Relaxed structures: Im-3m V(110) on Pm-3m SrMg(110)

4 cells of V(110) on 1 of SrMg(110), with [1-10] along [001]; the film is strained by −0.8% and −0.8% in the plane and +1.1% along its normal. The learned potential PET-MAD placed the film on the substrate, for up to three pairs of terminations. DFT then relaxed up to 6 Å on each side of the interface, with the rest of the substrate held and the rest of the film rigid, and the same atoms of each slab alone.

The interface (Mg4Sr4V24), relaxed in r2SCAN+rVV10:
32
Lattice="4.1791 0 0 0 5.9101 0 0 0 35.84" pbc="T T F"
Sr 0 2.946 6.889
Mg 2.089 5.902 7.095
Mg 2.092 2.956 9.789
Sr 0 5.909 9.896
Sr 4.178 2.944 12.801
Mg 2.088 5.899 12.781
Sr 4.174 5.894 15.652
Mg 2.084 2.938 15.966
V 4.151 2.932 18.433
V 2.056 1.456 18.518
V 2.057 4.407 18.519
V 4.141 5.886 18.674
V 4.145 1.468 20.585
V 2.056 2.931 20.567
V 4.145 4.393 20.585
V 2.054 5.886 20.586
V 2.055 1.455 22.679
V 4.145 2.93 22.686
V 2.055 4.405 22.678
V 4.146 5.885 22.684
V 4.145 1.449 24.78
V 2.056 2.927 24.78
V 4.145 4.404 24.78
V 2.056 5.882 24.78
V 2.058 1.444 26.932
V 4.147 2.922 26.932
V 2.058 4.399 26.932
V 4.147 5.877 26.932
V 4.149 1.442 28.924
V 2.06 2.92 28.924
V 4.149 4.398 28.924
V 2.06 5.875 28.924

The strained slab of Im-3m V(110) alone (V24), relaxed in r2SCAN+rVV10:
24
Lattice="4.1791 0 0 0 5.9101 0 0 0 24" pbc="T T F"
V 2.056 1.452 6.853
V 4.146 2.929 6.853
V 2.056 4.407 6.853
V 4.146 5.884 6.853
V 4.146 1.452 8.852
V 2.056 2.93 8.852
V 4.146 4.408 8.852
V 2.056 5.885 8.852
V 2.056 1.453 10.955
V 4.146 2.93 10.955
V 2.056 4.408 10.955
V 4.146 5.886 10.955
V 4.146 1.452 13.053
V 2.057 2.93 13.053
V 4.146 4.407 13.053
V 2.057 5.885 13.053
V 2.059 1.447 15.205
V 4.148 2.925 15.205
V 2.059 4.402 15.205
V 4.148 5.88 15.205
V 4.15 1.445 17.197
V 2.061 2.923 17.197
V 4.15 4.4 17.197
V 2.061 5.878 17.197
